Relaxed surfaces of LaRh3 (Pm-3m)

Miller indices refer to the conventional cell with roughly a = 4.1 Å. A slab's termination, or an adsorbate's site, needn't be the most stable one. Unless it was free, the lattice is the bulk crystal's, which may come from another functional.

A (111) slab with CO added as an adsorbate (1 C, 3 La, 1 O and 9 Rh atoms), relaxed in RPBE with the first 8 atoms held:
14
Lattice="5.8993 0 0 2.9497 5.109 0 0 0 20.4568" pbc="T T F"
La 0 0 6.331
Rh 2.95 0.075 6.754
Rh 1.539 2.517 6.754
Rh 4.36 2.517 6.754
Rh 1.475 0.851 8.978
Rh 4.424 0.851 8.978
Rh 2.95 3.406 8.978
La 5.899 3.406 8.978
Rh 5.897 1.633 11.29
Rh 4.362 4.291 11.29
Rh 7.43 4.29 11.292
La 2.948 1.702 11.702
C 5.894 3.404 12.411
O 5.893 3.402 13.64

A (111) slab with CO added as an adsorbate (1 C, 3 La, 1 O and 9 Rh atoms), relaxed in RPBE with the first 8 atoms held:
14
Lattice="5.8993 0 0 2.9497 5.109 0 0 0 20.4568" pbc="T T F"
La 0 0 6.331
Rh 2.95 0.075 6.754
Rh 1.539 2.517 6.754
Rh 4.36 2.517 6.754
Rh 1.475 0.851 8.978
Rh 4.424 0.851 8.978
Rh 2.95 3.406 8.978
La 5.899 3.406 8.978
Rh 5.906 1.586 11.197
Rh 7.481 4.313 11.197
Rh 4.424 4.26 11.421
La 2.903 1.731 11.592
C 5.029 3.905 13.128
O 5.344 3.728 14.247

A (111) slab (3 La and 9 Rh atoms), relaxed in RPBE with the first 8 atoms held:
12
Lattice="5.8993 0 0 2.9497 5.109 0 0 0 20.4568" pbc="T T F"
La 0 0 6.331
Rh 2.95 0.075 6.754
Rh 1.539 2.517 6.754
Rh 4.36 2.517 6.754
Rh 1.475 0.851 8.978
Rh 4.424 0.851 8.978
Rh 2.95 3.406 8.978
La 5.899 3.406 8.978
Rh 5.899 1.626 11.201
Rh 4.357 4.297 11.201
Rh 7.441 4.296 11.201
La 2.95 1.704 11.631
